Relaxed point defects in BaSr2Sc2O5Cu2Se2 (I4/mmm)

Each is one defect in a periodic cell, named by the atoms that it adds and removes. Nearby atoms may have rearranged, and its site needn't be the most stable one. Unless it was free, the lattice is the bulk crystal's, which may come from another functional.

One O vacancy (Ba9Cu18O44Sc18Se18Sr18, charge +2), relaxed in r2SCAN:
125
Lattice="12.3779 0 0 0 12.3779 0 6.1889 6.1889 13.3715" pbc="T T T"
O 4.105 0.005 0.001
O 8.269 0.004 0
O 12.374 0.104 0.034
Ba 6.187 2.059 0.001
O 12.376 4.02 0.035
O 4.107 4.119 0.002
O 8.266 4.119 0
Ba 6.186 10.32 -0.001
Sc 4.118 4.109 2.01
Sc 8.257 4.109 2.009
Sc 12.376 4.286 2.015
Sc 4.109 8.25 2.01
Sc 8.266 8.25 2.007
Sc 12.377 8.251 1.989
Sc 12.376 12.216 2.015
Sc 4.118 12.391 2.009
Sc 8.259 12.391 2.008
O 4.175 2.062 2.318
O 8.2 2.062 2.317
O 1.984 3.935 2.32
O 10.392 3.934 2.319
O 6.188 4.15 2.253
O 4.07 6.169 2.285
O 8.307 6.168 2.284
O 12.379 6.198 2.263
O 2.049 8.25 2.307
O 6.188 8.249 2.265
O 10.327 8.25 2.304
O 4.07 10.332 2.284
O 8.307 10.332 2.282
O 12.379 10.304 2.263
O 6.188 12.35 2.25
O 1.984 12.568 2.319
O 10.391 12.567 2.318
Sr 6.187 2.064 3.797
Sr 2.088 6.202 3.822
Sr 6.189 6.186 3.777
Sr 10.289 6.201 3.819
Sr 2.087 10.3 3.82
Sr 6.189 10.312 3.774
Sr 10.289 10.301 3.818
Sr 2.238 2.065 3.964
Sr 10.139 2.066 3.963
Se 12.376 12.424 5.15
Se 12.382 4.078 5.159
Se 4.124 8.253 5.245
Se 8.253 8.252 5.245
Se 12.379 8.255 5.227
Se 4.136 4.146 5.276
Se 8.246 4.143 5.279
Se 4.142 12.359 5.26
Se 8.239 12.358 5.262
Cu 6.193 4.149 6.699
Cu 10.392 4.163 6.687
Cu 14.38 4.161 6.688
Cu 4.15 6.22 6.706
Cu 8.221 6.218 6.706
Cu 12.377 6.176 6.683
Cu 6.189 8.221 6.684
Cu 10.341 8.226 6.687
Cu 14.418 8.221 6.691
Cu 4.157 10.314 6.7
Cu 8.222 10.308 6.702
Cu 12.374 10.354 6.684
Cu 6.193 12.379 6.706
Cu 10.375 12.36 6.686
Cu 14.381 12.356 6.681
Cu 4.179 14.421 6.708
Cu 8.183 14.421 6.715
Cu 12.376 14.419 6.709
Se 6.187 6.185 8.148
Se 10.322 6.183 8.115
Se 14.43 6.179 8.117
Se 6.19 10.309 8.132
Se 10.318 10.314 8.099
Se 14.433 10.315 8.095
Se 10.306 14.443 8.088
Se 14.447 14.44 8.089
Se 6.182 14.445 8.157
Sr 8.248 8.251 9.568
Sr 12.375 8.251 9.581
Sr 16.501 8.251 9.567
Sr 8.247 12.369 9.574
Sr 12.376 12.375 9.579
Sr 16.503 12.368 9.573
Sr 8.247 16.509 9.573
Sr 12.376 16.501 9.582
Sr 16.503 16.509 9.574
O 8.249 6.188 11.09
O 12.374 6.187 11.086
O 16.5 6.189 11.087
O 6.185 8.251 11.061
O 10.304 8.25 11.079
O 14.443 8.25 11.08
O 8.249 10.313 11.085
O 12.374 10.314 11.083
O 16.5 10.314 11.086
O 6.185 12.366 11.121
O 10.305 12.375 11.084
O 14.443 12.375 11.085
O 8.252 14.44 11.09
O 12.375 14.44 11.065
O 16.498 14.44 11.091
O 6.185 16.513 11.121
O 10.305 16.503 11.085
O 14.444 16.503 11.086
Sc 14.432 6.188 11.349
Sc 14.431 10.313 11.348
Sc 6.187 14.44 11.344
Sc 10.324 14.439 11.342
Sc 14.426 14.439 11.34
Sc 6.186 6.205 11.368
Sc 10.317 6.188 11.351
Sc 6.186 10.299 11.368
Sc 10.317 10.313 11.351
Ba 8.317 8.251 13.287
Ba 16.435 8.251 13.285
Ba 8.282 12.402 13.29
Ba 16.47 12.402 13.291
Ba 8.284 16.475 13.291
Ba 16.469 16.476 13.291
Ba 12.375 12.371 13.369
O 6.188 14.44 13.363
O 10.299 14.438 13.366
O 14.451 14.438 13.365

One O vacancy (Ba9Cu18O44Sc18Se18Sr18, charge +1, atomic moments summing to 0.4 μB), relaxed in r2SCAN:
125
Lattice="12.3779 0 0 0 12.3779 0 6.1889 6.1889 13.3715" pbc="T T T"
O 4.116 0.001 -0.001
O 12.375 0.045 0.021
Ba 6.187 2.06 0.003
O 4.117 4.125 0.001
O 8.256 4.125 -0.001
O 12.375 4.076 0.023
Ba 6.187 6.185 -0.001
Ba 6.186 10.318 -0.001
Sc 4.123 4.121 2.012
Sc 8.253 4.121 2.01
Sc 12.376 4.216 2.019
Sc 4.117 8.251 2.011
Sc 8.259 8.251 2.009
Sc 12.377 8.251 2.001
Sc 12.375 12.286 2.016
Sc 4.122 12.381 2.01
Sc 8.253 12.381 2.008
O 4.152 2.062 2.299
O 8.223 2.062 2.298
O 2.03 4.04 2.304
O 10.345 4.04 2.304
O 6.188 4.142 2.271
O 4.099 6.181 2.288
O 8.28 6.181 2.288
O 12.379 6.186 2.279
O 2.053 8.25 2.299
O 6.188 8.25 2.273
O 10.322 8.25 2.297
O 4.098 10.322 2.287
O 8.279 10.321 2.286
O 12.378 10.317 2.279
O 6.188 12.36 2.269
O 2.029 12.463 2.302
O 10.344 12.462 2.301
Sr 6.186 2.065 3.785
Sr 2.079 6.196 3.803
Sr 6.189 6.187 3.78
Sr 10.3 6.196 3.801
Sr 2.078 10.306 3.801
Sr 6.189 10.313 3.778
Sr 10.299 10.306 3.799
Sr 2.149 2.065 3.874
Sr 10.227 2.065 3.873
Se 12.383 4.102 5.191
Se 12.378 8.252 5.241
Se 4.128 12.37 5.248
Se 8.249 12.371 5.248
Se 12.376 12.399 5.179
Se 4.127 4.131 5.268
Se 8.257 4.132 5.268
Se 4.126 8.254 5.253
Se 8.254 8.255 5.253
Cu 6.194 4.144 6.684
Cu 10.389 4.159 6.69
Cu 14.386 4.158 6.692
Cu 4.148 6.207 6.697
Cu 8.22 6.206 6.696
Cu 12.377 6.163 6.685
Cu 6.19 8.221 6.688
Cu 10.34 8.225 6.687
Cu 14.421 8.22 6.69
Cu 4.156 10.329 6.69
Cu 8.224 10.328 6.691
Cu 12.372 10.357 6.684
Cu 6.191 12.382 6.689
Cu 10.375 12.36 6.686
Cu 14.382 12.355 6.683
Cu 4.165 14.416 6.692
Cu 8.195 14.42 6.691
Cu 12.375 14.418 6.697
Se 6.186 6.182 8.147
Se 10.314 6.186 8.126
Se 14.438 6.184 8.13
Se 6.19 10.311 8.131
Se 10.31 10.312 8.11
Se 14.44 10.311 8.106
Se 6.183 14.443 8.145
Se 10.307 14.441 8.097
Se 14.442 14.438 8.099
Sr 8.247 8.251 9.58
Sr 12.375 8.252 9.584
Sr 16.502 8.251 9.579
Sr 8.248 12.372 9.58
Sr 12.376 12.376 9.584
Sr 16.502 12.372 9.579
Sr 8.25 16.506 9.578
Sr 12.376 16.5 9.587
Sr 16.501 16.505 9.579
O 8.249 6.187 11.09
O 12.374 6.187 11.084
O 16.501 6.187 11.088
O 6.185 8.251 11.075
O 10.309 8.251 11.08
O 14.442 8.251 11.08
O 8.249 10.314 11.087
O 12.374 10.316 11.082
O 16.501 10.315 11.087
O 6.185 12.371 11.107
O 10.306 12.376 11.083
O 14.442 12.376 11.084
O 8.251 14.44 11.087
O 12.374 14.439 11.074
O 16.5 14.44 11.087
O 6.186 16.508 11.106
O 10.306 16.502 11.084
O 14.442 16.502 11.085
Sc 10.319 14.439 11.35
Sc 14.431 14.439 11.347
Sc 6.186 6.198 11.365
Sc 10.316 6.189 11.354
Sc 14.434 6.189 11.352
Sc 6.186 10.305 11.366
Sc 10.316 10.313 11.354
Sc 14.433 10.313 11.351
Sc 6.187 14.44 11.35
Ba 8.288 8.25 13.334
Ba 16.464 8.25 13.335
Ba 8.271 12.392 13.322
Ba 16.482 12.392 13.322
Ba 8.272 16.487 13.323
Ba 16.481 16.488 13.322
O 14.446 6.189 13.369
O 6.188 14.441 13.368
O 10.304 14.439 13.368
O 14.447 14.438 13.366

One Se vacancy (Ba9Cu18O45Sc18Se17Sr18, charge +2), loosely relaxed in r2SCAN:
125
Lattice="12.3779 0 0 0 12.3779 0 6.1889 6.1889 13.3715" pbc="T T T"
O 0.003 0.002 0.003
Ba 6.192 2.05 0.009
O 12.379 4.074 0.009
Ba 2.051 6.191 0.011
Ba 10.331 6.189 0.006
O 0.003 8.306 0.007
Ba 6.19 10.329 0.007
O 4.076 12.378 0.007
O 8.308 12.379 0.007
Sc 4.139 4.138 1.992
Sc 8.246 4.137 1.989
Sc 12.38 4.113 2.016
Sc 4.139 8.245 1.989
Sc 8.246 8.244 1.986
Sc 12.381 8.264 2.013
Sc 4.117 12.378 2.015
Sc 8.267 12.379 2.015
Sc 12.382 12.38 1.982
O 4.128 2.069 2.269
O 8.26 2.07 2.265
O 2.071 4.125 2.27
O 6.193 4.131 2.278
O 10.313 4.125 2.269
O 4.135 6.192 2.278
O 8.253 6.191 2.276
O 12.379 6.19 2.254
O 6.193 8.25 2.275
O 2.071 8.257 2.267
O 10.313 8.255 2.265
O 4.128 10.312 2.27
O 8.259 10.312 2.264
O 6.192 12.377 2.253
O 12.38 2.04 2.412
O 12.381 10.339 2.411
O 2.043 12.377 2.412
O 10.342 12.379 2.41
Sr 2.11 2.112 3.763
Sr 6.196 2.085 3.75
Sr 10.27 2.113 3.764
Sr 2.086 6.191 3.75
Sr 6.196 6.193 3.781
Sr 10.293 6.191 3.752
Sr 2.115 10.266 3.765
Sr 6.195 10.291 3.751
Sr 10.268 10.267 3.761
Se 12.383 4.166 5.158
Se 12.38 8.212 5.154
Se 4.168 12.38 5.157
Se 8.213 12.379 5.152
Se 4.129 4.127 5.251
Se 8.257 4.122 5.258
Se 4.124 8.255 5.258
Se 8.259 8.258 5.259
Cu 6.193 4.147 6.682
Cu 10.336 4.241 6.665
Cu 14.429 4.226 6.657
Cu 4.146 6.191 6.682
Cu 8.227 6.189 6.683
Cu 12.377 6.19 6.687
Cu 10.333 8.135 6.669
Cu 14.421 8.125 6.671
Cu 6.19 8.227 6.683
Cu 4.238 10.335 6.663
Cu 8.134 10.332 6.669
Cu 6.194 12.378 6.687
Cu 4.227 14.428 6.657
Cu 8.124 14.42 6.671
Cu 12.365 9.827 6.884
Cu 9.825 12.365 6.883
Cu 14.928 12.365 6.897
Cu 12.364 14.925 6.899
Se 10.33 10.33 8.029
Se 14.418 10.322 8.021
Se 10.321 14.417 8.021
Se 14.42 14.419 8.019
Se 6.189 6.189 8.136
Se 14.43 6.178 8.149
Se 6.187 10.325 8.149
Se 6.178 14.431 8.149
Se 10.327 6.187 8.151
Sr 8.249 8.247 9.572
Sr 12.376 8.218 9.649
Sr 16.509 8.247 9.573
Sr 8.219 12.376 9.648
Sr 12.379 12.38 9.557
Sr 16.535 12.375 9.649
Sr 8.248 16.51 9.575
Sr 12.375 16.532 9.649
Sr 16.51 16.509 9.577
O 14.441 12.376 11.049
O 12.378 14.442 11.049
O 8.25 6.191 11.071
O 12.38 6.188 11.145
O 16.51 6.192 11.073
O 6.191 8.25 11.069
O 10.306 8.252 11.074
O 14.448 8.252 11.07
O 8.253 10.306 11.073
O 12.378 10.315 11.05
O 16.503 10.305 11.071
O 6.188 12.379 11.144
O 10.314 12.376 11.052
O 8.254 14.448 11.07
O 16.503 14.449 11.071
O 6.191 16.51 11.072
O 10.305 16.503 11.071
O 14.448 16.504 11.072
Sc 14.435 14.435 11.349
Sc 6.193 6.192 11.355
Sc 10.3 6.189 11.368
Sc 14.46 6.189 11.368
Sc 6.189 10.3 11.37
Sc 10.322 10.32 11.354
Sc 14.435 10.32 11.351
Sc 10.322 14.434 11.351
Sc 6.19 14.459 11.368
Ba 8.27 8.268 13.343
Ba 16.492 8.269 13.339
Ba 8.271 16.49 13.34
Ba 16.492 16.489 13.337
O 10.324 10.322 13.358
O 14.437 10.321 13.355
Ba 12.38 12.379 13.35
O 10.323 14.436 13.355
O 14.437 14.436 13.353

One Se vacancy (Ba9Cu18O45Sc18Se17Sr18, charge -2, atomic moments summing to 1 μB), relaxed in r2SCAN:
125
Lattice="12.3779 0 0 0 12.3779 0 6.1889 6.1889 13.3715" pbc="T T T"
Ba 2.075 2.049 0.043
Ba 6.211 2.064 0.007
Ba 10.351 2.056 0.037
O 4.15 4.132 0.009
O 8.27 4.136 0.009
O 0.007 4.152 0.002
O 0.007 8.224 0
O 4.152 8.245 0.007
O 8.269 8.24 0.007
Ba 2.075 10.327 0.035
Ba 6.212 10.31 0
Ba 10.351 10.319 0.031
O 4.181 12.376 0.011
O 8.284 12.376 0.015
O 12.379 12.378 0.012
Sc 4.15 4.121 2.026
Sc 8.282 4.122 2.028
Sc 12.403 4.132 2.02
Sc 12.404 8.245 2.015
Sc 4.15 8.253 2.023
Sc 8.282 8.253 2.024
Sc 4.164 12.375 2.032
Sc 8.291 12.376 2.032
Sc 12.421 12.377 2.082
O 12.412 2.081 2.23
O 12.412 10.296 2.227
O 2.115 12.373 2.219
O 4.165 2.063 2.298
O 8.283 2.061 2.305
O 2.09 4.128 2.3
O 6.217 4.123 2.297
O 10.342 4.131 2.299
O 4.157 6.188 2.294
O 8.278 6.188 2.304
O 12.41 6.189 2.284
O 2.09 8.247 2.297
O 10.342 8.243 2.296
O 6.217 8.252 2.299
O 4.165 10.311 2.297
O 8.283 10.312 2.302
O 6.234 12.374 2.292
O 10.344 12.374 2.309
Sr 2.065 2.042 3.844
Sr 10.394 2.044 3.837
Sr 6.221 2.05 3.81
Sr 2.087 6.188 3.806
Sr 6.215 6.186 3.792
Sr 10.351 6.187 3.804
Sr 2.064 10.328 3.844
Sr 6.22 10.325 3.817
Sr 10.394 10.329 3.837
Se 4.156 12.376 5.243
Cu 12.456 12.369 5.177
Se 4.163 4.129 5.261
Se 8.288 4.121 5.27
Se 12.412 4.155 5.258
Se 4.164 8.242 5.257
Se 8.291 8.244 5.263
Se 12.411 8.221 5.259
Se 8.329 12.365 5.316
Cu 12.266 10.464 6.624
Cu 12.275 14.28 6.608
Cu 6.222 4.141 6.712
Cu 10.39 4.136 6.725
Cu 14.459 4.132 6.724
Cu 4.143 6.193 6.689
Cu 8.227 6.186 6.694
Cu 12.378 6.191 6.683
Cu 6.229 8.245 6.72
Cu 14.459 8.236 6.726
Cu 10.389 8.303 6.723
Cu 4.07 10.345 6.687
Cu 8.232 10.288 6.726
Cu 6.191 12.406 6.654
Cu 10.614 12.379 6.658
Cu 4.113 14.4 6.708
Cu 8.223 14.425 6.709
Se 10.309 6.205 8.143
Se 6.17 10.316 8.133
Se 14.4 10.289 8.092
Se 6.178 14.458 8.149
Se 14.412 14.461 8.087
Se 6.194 6.193 8.157
Se 14.455 6.188 8.152
Se 10.252 10.278 8.218
Se 10.255 14.496 8.2
Sr 12.402 12.381 9.495
Sr 16.467 12.377 9.534
Sr 8.256 8.252 9.616
Sr 12.396 8.262 9.579
Sr 16.491 8.265 9.587
Sr 8.258 12.379 9.578
Sr 8.261 16.51 9.615
Sr 12.395 16.494 9.579
Sr 16.491 16.495 9.588
O 8.262 6.192 11.115
O 12.396 6.192 11.085
O 16.513 6.191 11.084
O 10.327 8.248 11.12
O 14.447 8.25 11.117
O 6.19 8.254 11.1
O 8.253 10.321 11.118
O 12.388 10.319 11.089
O 16.508 10.322 11.082
O 6.185 12.377 11.06
O 10.324 12.378 11.084
O 14.444 12.377 11.074
O 8.254 14.436 11.113
O 12.388 14.438 11.086
O 16.508 14.435 11.081
O 6.191 16.501 11.097
O 10.327 16.508 11.116
O 14.448 16.506 11.116
Sc 6.191 6.188 11.381
Sc 10.337 6.189 11.372
Sc 14.458 6.189 11.371
Sc 6.191 10.321 11.36
Sc 10.325 10.315 11.354
Sc 14.449 10.315 11.353
Sc 6.192 14.434 11.357
Sc 10.326 14.441 11.351
Sc 14.449 14.441 11.351
Ba 12.392 12.379 13.345
Ba 8.277 12.378 13.368
Ba 16.515 12.378 13.362

One Se vacancy (Ba9Cu18O45Sc18Se17Sr18, charge -1, atomic moments summing to 0.5 μB), relaxed in r2SCAN:
125
Lattice="12.3779 0 0 0 12.3779 0 6.1889 6.1889 13.3715" pbc="T T T"
O 0.012 0.019 0.011
O 4.137 0.024 0.016
Ba 2.086 2.058 0.028
Ba 6.215 2.058 0.021
Ba 10.327 2.068 0.012
O 0.025 4.108 0.007
O 4.143 4.125 0.007
O 8.263 4.137 0.003
Ba 2.082 6.196 0.006
O 0.003 8.233 0.002
O 4.151 8.239 0
O 8.271 8.244 0.007
Ba 2.086 10.308 0.019
Ba 6.202 10.318 0.006
Ba 10.337 10.307 0.013
O 8.298 12.376 0.018
Sc 4.148 4.117 2.027
Sc 8.272 4.12 2.02
Sc 12.404 4.111 2.027
Sc 4.151 8.245 2.013
Sc 8.277 8.249 2.024
Sc 12.399 8.237 2.017
Sc 4.148 12.375 2.039
Sc 8.287 12.369 2.032
Sc 12.407 12.362 2.031
O 12.41 2.046 2.345
O 4.151 2.059 2.31
O 8.277 2.057 2.291
O 2.087 4.106 2.312
O 6.212 4.115 2.299
O 10.338 4.117 2.283
O 4.153 6.181 2.292
O 8.274 6.182 2.299
O 12.404 6.171 2.28
O 2.088 8.237 2.284
O 6.213 8.247 2.295
O 10.338 8.241 2.298
O 4.156 10.308 2.28
O 8.283 10.309 2.307
O 12.405 10.297 2.262
O 2.086 12.371 2.31
O 6.222 12.371 2.272
O 10.35 12.366 2.338
Sr 6.213 2.046 3.81
Sr 10.347 2.053 3.819
Sr 2.092 6.171 3.792
Sr 6.212 6.18 3.792
Sr 10.336 6.171 3.788
Sr 2.087 10.3 3.825
Sr 6.211 10.32 3.8
Sr 10.369 10.311 3.833
Sr 2.085 2.037 3.861
Se 4.148 8.242 5.248
Se 8.28 8.23 5.25
Se 12.407 8.169 5.215
Se 4.161 12.369 5.24
Se 4.161 4.121 5.265
Se 8.287 4.113 5.274
Se 12.406 4.124 5.258
Se 8.292 12.365 5.279
Cu 12.446 12.279 5.472
Cu 10.415 12.629 6.631
Cu 12.238 14.369 6.622
Cu 6.217 4.155 6.705
Cu 10.383 4.157 6.717
Cu 14.462 4.156 6.723
Cu 12.382 6.139 6.711
Cu 4.147 6.188 6.685
Cu 8.229 6.179 6.689
Cu 10.378 8.238 6.715
Cu 14.459 8.239 6.726
Cu 6.199 8.3 6.675
Cu 12.454 10.161 6.657
Cu 4.148 10.349 6.684
Cu 8.214 10.266 6.696
Cu 6.184 12.387 6.673
Cu 4.134 14.374 6.715
Cu 8.225 14.408 6.706
Se 10.354 10.388 8.018
Se 6.197 6.213 8.143
Se 6.203 10.329 8.149
Se 14.448 10.313 8.089
Se 6.189 14.46 8.149
Se 14.411 14.47 8.069
Se 10.317 6.219 8.151
Se 14.451 6.202 8.153
Se 10.245 14.55 8.237
Sr 12.406 12.4 9.506
Sr 16.482 12.388 9.547
Sr 8.272 8.27 9.589
Sr 12.402 8.271 9.59
Sr 16.5 8.271 9.587
Sr 8.266 12.388 9.581
Sr 8.251 16.525 9.614
Sr 12.402 16.508 9.597
Sr 16.497 16.5 9.582
O 8.263 6.208 11.101
O 12.396 6.203 11.108
O 16.518 6.201 11.085
O 6.202 8.26 11.085
O 10.329 8.266 11.076
O 14.451 8.256 11.119
O 8.269 10.326 11.075
O 12.389 10.33 11.071
O 16.515 10.326 11.087
O 6.195 12.379 11.082
O 10.328 12.382 11.071
O 14.448 12.383 11.07
O 8.254 14.444 11.123
O 12.39 14.446 11.088
O 16.511 14.442 11.079
O 6.195 16.512 11.108
O 10.321 16.521 11.131
O 14.455 16.512 11.114
Sc 10.328 14.447 11.347
Sc 6.196 6.201 11.368
Sc 10.332 6.202 11.374
Sc 14.462 6.193 11.375
Sc 6.201 10.319 11.359
Sc 10.335 10.326 11.364
Sc 14.449 10.323 11.353
Sc 6.193 14.44 11.359
Sc 14.449 14.444 11.353
Ba 12.396 12.385 13.353
Ba 16.518 12.374 13.366

One Se vacancy (Ba9Cu18O45Sc18Se17Sr18, charge -3, atomic moments summing to 0.5 μB), relaxed in r2SCAN:
125
Lattice="12.3779 0 0 0 12.3779 0 6.1889 6.1889 13.3715" pbc="T T T"
O 4.225 0.006 0.005
Ba 6.207 2.073 0.004
O 4.152 4.136 0.016
O 8.266 4.135 0.013
Ba 10.314 6.19 -0.001
O 4.154 8.241 0.013
O 8.266 8.241 0.01
Ba 2.057 10.344 0.048
Ba 6.204 10.304 -0.001
O 8.251 12.379 0.007
Ba 2.055 2.035 0.057
Ba 10.367 2.036 0.062
Ba 10.366 10.342 0.059
Sc 4.144 4.121 2.031
Sc 8.284 4.118 2.034
Sc 12.399 4.136 2.014
Sc 12.398 8.239 2.007
Sc 4.143 8.257 2.027
Sc 8.283 8.258 2.03
Sc 4.172 12.379 2.022
Sc 8.284 12.377 2.025
O 12.41 10.279 2.15
O 2.134 12.377 2.123
Sc 12.429 12.376 2.129
O 12.408 2.096 2.157
O 10.328 12.375 2.244
O 4.173 2.066 2.301
O 8.279 2.062 2.311
O 2.086 4.134 2.299
O 6.216 4.125 2.307
O 10.339 4.132 2.311
O 4.155 6.189 2.305
O 8.277 6.188 2.309
O 12.404 6.188 2.294
O 2.085 8.242 2.292
O 10.339 8.241 2.306
O 6.215 8.252 2.305
O 4.173 10.314 2.293
O 8.278 10.314 2.306
O 6.235 12.376 2.313
Sr 2.045 2.018 3.837
Sr 6.223 2.047 3.819
Sr 10.427 2.014 3.846
Sr 2.075 6.19 3.81
Sr 6.213 6.187 3.793
Sr 10.354 6.187 3.817
Sr 6.221 10.33 3.82
Sr 2.046 10.357 3.833
Sr 10.426 10.357 3.843
Cu 12.432 12.366 4.989
Se 4.155 12.379 5.241
Se 4.161 4.132 5.26
Se 8.282 4.122 5.27
Se 12.405 4.143 5.268
Se 4.161 8.244 5.252
Se 8.287 8.247 5.261
Se 12.404 8.238 5.27
Se 8.332 12.367 5.327
Cu 10.656 12.362 6.647
Cu 6.228 4.132 6.72
Cu 10.395 4.06 6.722
Cu 14.455 4.133 6.718
Cu 4.139 6.196 6.681
Cu 8.228 6.187 6.694
Cu 12.375 6.191 6.681
Cu 6.232 8.236 6.718
Cu 14.457 8.243 6.72
Cu 10.39 8.328 6.729
Cu 4.089 10.347 6.673
Cu 8.268 10.287 6.743
Cu 12.394 10.646 6.664
Cu 6.19 12.409 6.654
Cu 12.385 14.081 6.662
Cu 4.131 14.406 6.705
Cu 8.317 14.424 6.712
Se 10.301 6.191 8.135
Se 6.17 10.311 8.13
Se 14.428 10.287 8.107
Se 6.192 14.456 8.144
Se 14.433 14.466 8.094
Se 6.186 6.193 8.159
Se 14.455 6.192 8.15
Se 10.223 10.249 8.275
Se 10.231 14.523 8.279
Sr 12.382 12.38 9.496
Sr 16.461 12.381 9.532
Sr 8.25 8.25 9.624
Sr 12.386 8.27 9.571
Sr 16.487 8.266 9.59
Sr 8.256 12.378 9.58
Sr 8.253 16.513 9.623
Sr 12.388 16.489 9.572
Sr 16.487 16.492 9.586
O 6.174 12.377 11.038
O 8.261 6.193 11.123
O 12.391 6.192 11.052
O 16.5 6.19 11.075
O 10.322 8.247 11.136
O 6.18 8.26 11.098
O 14.439 8.252 11.112
O 8.241 10.321 11.146
O 12.382 10.318 11.098
O 16.499 10.327 11.077
O 10.314 12.378 11.098
O 14.437 12.378 11.082
O 8.241 14.436 11.142
O 12.382 14.441 11.095
O 16.498 14.433 11.073
O 6.178 16.497 11.096
O 10.324 16.513 11.142
O 14.442 16.507 11.109
Sc 6.183 6.188 11.38
Sc 10.339 6.191 11.373
Sc 14.446 6.191 11.366
Sc 6.181 10.326 11.361
Sc 10.315 10.313 11.354
Sc 14.443 10.315 11.357
Sc 6.182 14.43 11.357
Sc 10.315 14.446 11.35
Sc 14.442 14.443 11.353
Ba 12.383 12.38 13.347
O 18.555 6.191 13.356
O 18.554 10.373 13.368
Ba 8.275 12.379 13.367
O 18.553 14.381 13.364

One Ba vacancy (Ba8Cu18O45Sc18Se18Sr18, charge -2), relaxed in r2SCAN:
125
Lattice="12.3779 0 0 0 12.3779 0 6.1889 6.1889 13.3715" pbc="T T T"
Ba 2.074 2.07 0.003
Ba 6.19 2.121 -0.001
O 8.361 4.015 -0.001
O 0 4.131 -0.001
Ba 2.122 6.184 0.002
O 0.002 8.239 -0.001
O 0 12.376 -0.001
O 4.137 12.373 -0.001
O 8.243 12.376 -0.001
Sc 12.38 4.131 2.01
Sc 4.163 4.159 1.978
Sc 8.221 4.157 1.978
Sc 4.162 8.215 1.978
Sc 8.22 8.215 1.978
Sc 12.38 8.242 2.009
Sc 4.135 12.375 2.01
Sc 8.246 12.375 2.01
Sc 12.38 12.374 2.009
O 4.13 2.062 2.294
O 8.256 2.061 2.295
O 12.379 2.062 2.286
O 2.066 4.123 2.295
O 10.316 4.122 2.298
O 12.38 6.187 2.295
O 2.067 8.251 2.293
O 10.316 8.25 2.292
O 4.128 10.311 2.295
O 8.257 10.311 2.292
O 12.379 10.311 2.285
O 2.066 12.373 2.286
O 6.191 12.373 2.293
O 10.316 12.374 2.284
O 6.192 4.067 2.359
O 4.073 6.188 2.359
O 8.311 6.186 2.354
O 6.19 8.307 2.353
Sr 6.193 6.19 3.691
Sr 2.08 2.075 3.763
Sr 6.192 2.057 3.789
Sr 10.301 2.074 3.767
Sr 2.063 6.188 3.788
Sr 10.319 6.189 3.789
Sr 2.079 10.296 3.766
Sr 6.193 10.314 3.789
Sr 10.301 10.297 3.767
Se 12.382 4.121 5.239
Se 12.378 8.254 5.241
Se 4.125 12.377 5.238
Se 8.258 12.376 5.24
Se 12.379 12.376 5.204
Se 4.128 4.123 5.271
Se 8.255 4.123 5.272
Se 4.126 8.252 5.274
Se 8.257 8.253 5.27
Cu 10.344 4.148 6.681
Cu 14.424 4.144 6.685
Cu 6.192 4.157 6.688
Cu 4.157 6.189 6.687
Cu 8.215 6.19 6.683
Cu 12.375 6.19 6.684
Cu 6.194 8.217 6.685
Cu 10.34 8.228 6.685
Cu 14.419 8.224 6.688
Cu 4.147 10.342 6.681
Cu 8.227 10.338 6.685
Cu 12.374 10.348 6.684
Cu 6.192 12.375 6.685
Cu 10.352 12.374 6.685
Cu 14.411 12.375 6.681
Cu 4.143 14.42 6.682
Cu 8.224 14.416 6.687
Cu 12.374 14.407 6.681
Se 10.31 6.187 8.128
Se 14.443 6.184 8.13
Se 6.187 10.309 8.129
Se 10.312 10.31 8.098
Se 14.441 10.311 8.096
Se 6.185 14.441 8.129
Se 10.312 14.44 8.096
Se 14.44 14.438 8.097
Se 6.19 6.188 8.164
Sr 12.374 8.248 9.581
Sr 8.267 8.265 9.602
Sr 16.489 8.264 9.603
Sr 8.25 12.373 9.58
Sr 16.506 12.374 9.58
Sr 8.267 16.487 9.602
Sr 12.375 16.503 9.58
Sr 16.488 16.486 9.605
Sr 12.373 12.373 9.676
O 12.378 10.256 11.015
O 10.256 12.375 11.016
O 14.495 12.374 11.008
O 12.376 14.494 11.009
O 8.253 6.188 11.083
O 12.377 6.187 11.075
O 16.502 6.187 11.082
O 6.189 8.25 11.083
O 10.311 8.249 11.076
O 14.44 8.249 11.072
O 8.252 10.311 11.076
O 16.502 10.311 11.072
O 6.189 12.375 11.074
O 8.252 14.438 11.074
O 16.501 14.438 11.075
O 6.189 16.499 11.082
O 10.311 16.499 11.075
O 14.439 16.499 11.073
Sc 6.189 6.186 11.36
Sc 10.322 6.185 11.359
Sc 14.434 6.186 11.359
Sc 6.188 10.319 11.36
Sc 10.348 10.345 11.39
Sc 14.407 10.345 11.391
Sc 6.188 14.431 11.359
Sc 10.348 14.404 11.389
Sc 14.405 14.402 11.39
Ba 16.492 8.261 13.368
O 10.208 10.205 13.37
Ba 16.446 12.373 13.368
O 10.207 14.546 13.37
O 14.55 14.544 13.37
Ba 12.381 16.44 13.367
Ba 8.261 16.492 13.37
Ba 16.494 16.492 13.365
